Relaxed surfaces of RbAlTe2 (I4/mcm)

Miller indices refer to the conventional cell with roughly a = 8.9 Å, c = 6.9 Å. A slab's termination, or an adsorbate's site, needn't be the most stable one. Unless it was free, the lattice is the bulk crystal's, which may come from another functional.

A (110) slab (4 Al, 4 Rb and 8 Te atoms), relaxed in r2SCAN:
16
Lattice="7.0259 0 0 3.513 6.3023 0 0 0 28.5046" pbc="T T F"
Rb 1.756 0 8.296
Te 7.026 3.151 9.083
Te 3.516 1.174 11.116
Al 5.273 3.142 11.096
Al 8.779 3.16 11.096
Te 3.51 5.128 11.116
Te 7.026 3.151 13.08
Rb 1.756 0 14.245
Rb 5.269 0 14.26
Te 3.513 3.151 15.425
Te 7.029 1.174 17.389
Al 1.76 3.142 17.409
Al 5.266 3.16 17.409
Te 7.023 5.128 17.389
Te 3.513 3.151 19.421
Rb 5.269 0 20.208

A (100) slab (6 Al, 6 Rb and 12 Te atoms), relaxed in r2SCAN:
24
Lattice="7.0259 0 0 0 8.9128 0 0 0 27.6272" pbc="T T F"
Te 0 3.029 7.939
Te 3.513 5.884 7.939
Al 1.756 4.456 9.303
Al 5.269 4.456 9.303
Rb 1.756 0 9.465
Rb 5.269 0 9.465
Te 3.513 3.038 10.728
Te 0 5.875 10.728
Te 0 1.419 12.421
Te 3.513 7.493 12.421
Al 1.756 0 13.814
Al 5.269 0 13.814
Rb 1.756 4.456 13.814
Rb 5.269 4.456 13.814
Te 3.513 1.419 15.206
Te 0 7.493 15.206
Te 0 3.038 16.899
Te 3.513 5.875 16.899
Rb 1.756 0 18.162
Rb 5.269 0 18.162
Al 1.756 4.456 18.325
Al 5.269 4.456 18.325
Te 3.513 3.029 19.688
Te 0 5.884 19.688

A (301) slab (8 Al, 8 Rb and 16 Te atoms), relaxed in r2SCAN:
32
Lattice="8.9128 0 0 4.4564 11.4424 0 0 0 26.7013" pbc="T T F"
Rb 4.144 6.917 7.613
Te 5.911 0.737 7.901
Te 9.829 7.668 8.78
Al 9.449 10.086 9.064
Te 3.051 3.84 9.313
Rb 8.983 1.139 9.852
Al 4.528 1.748 9.924
Te 7.639 11.021 10.643
Te 5.87 7.02 10.708
Rb 8.954 4.815 11.23
Al 4.453 4.881 11.338
Te 5.938 2.757 11.904
Te 11.924 10.222 12.098
Rb 8.906 8.066 12.568
Al 4.457 8.086 12.666
Te 3.039 5.929 13.316
Te 1.417 2.042 13.386
Al 4.456 11.328 14.035
Rb 8.919 11.348 14.133
Te 5.901 9.191 14.603
Te 7.431 5.214 14.797
Al 8.916 3.09 15.363
Rb 4.416 3.156 15.472
Te 7.499 0.951 15.993
Te 10.187 8.393 16.059
Al 8.841 6.223 16.777
Rb 4.386 6.832 16.849
Te 10.318 4.131 17.388
Al 8.377 9.327 17.637
Te 3.54 0.303 17.921
Te 7.458 7.234 18.8
Rb 9.225 1.054 19.088

A (211) slab (6 Al, 6 Rb and 12 Te atoms), relaxed in r2SCAN:
24
Lattice="7.2153 0 0 2.0841 11.1561 0 0 0 24.5672" pbc="T T F"
Rb 3.282 9.53 7.866
Te 6.402 4.842 8.305
Te 2.656 1.904 8.435
Al 1.626 4.143 8.658
Te 6.673 9.244 8.95
Te 2.75 6.321 9.475
Rb 6.359 1.212 9.602
Al 7.371 6.834 9.748
Rb 4.606 3.722 11.374
Al 5.731 9.399 11.45
Te 3.118 9.822 11.683
Te 6.544 7.005 12.249
Te 1.045 3.123 12.318
Te 4.471 0.306 12.884
Al 1.858 0.728 13.117
Rb 2.983 6.406 13.194
Al 7.433 3.294 14.819
Rb 8.445 8.916 14.965
Te 4.839 3.807 15.092
Te 0.916 0.883 15.617
Al 5.963 5.985 15.909
Te 4.933 8.224 16.132
Te 1.187 5.286 16.262
Rb 4.307 0.597 16.702

A (110) slab (6 Al, 6 Rb and 12 Te atoms), relaxed in r2SCAN with the first 10 atoms held:
24
Lattice="7.0259 0 0 3.513 6.3023 0 0 0 34.8069" pbc="T T F"
Rb 1.756 0 14.252
Rb 5.269 0 14.252
Te 3.513 3.151 15.413
Te 7.026 1.161 17.403
Al 1.756 3.151 17.403
Al 5.269 3.151 17.403
Te 7.026 5.141 17.403
Te 3.513 3.151 19.394
Rb 1.756 0 20.555
Rb 5.269 0 20.555
Rb 1.756 0 8.296
Te 7.026 3.151 9.083
Te 3.516 1.174 11.116
Al 5.273 3.142 11.096
Al 8.779 3.16 11.096
Te 3.51 5.128 11.116
Te 7.026 3.151 13.08
Te 7.026 3.151 21.727
Te 3.516 1.174 23.691
Al 5.273 3.142 23.711
Al 8.779 3.16 23.711
Te 3.51 5.128 23.691
Te 7.026 3.151 25.724
Rb 1.756 0 26.51
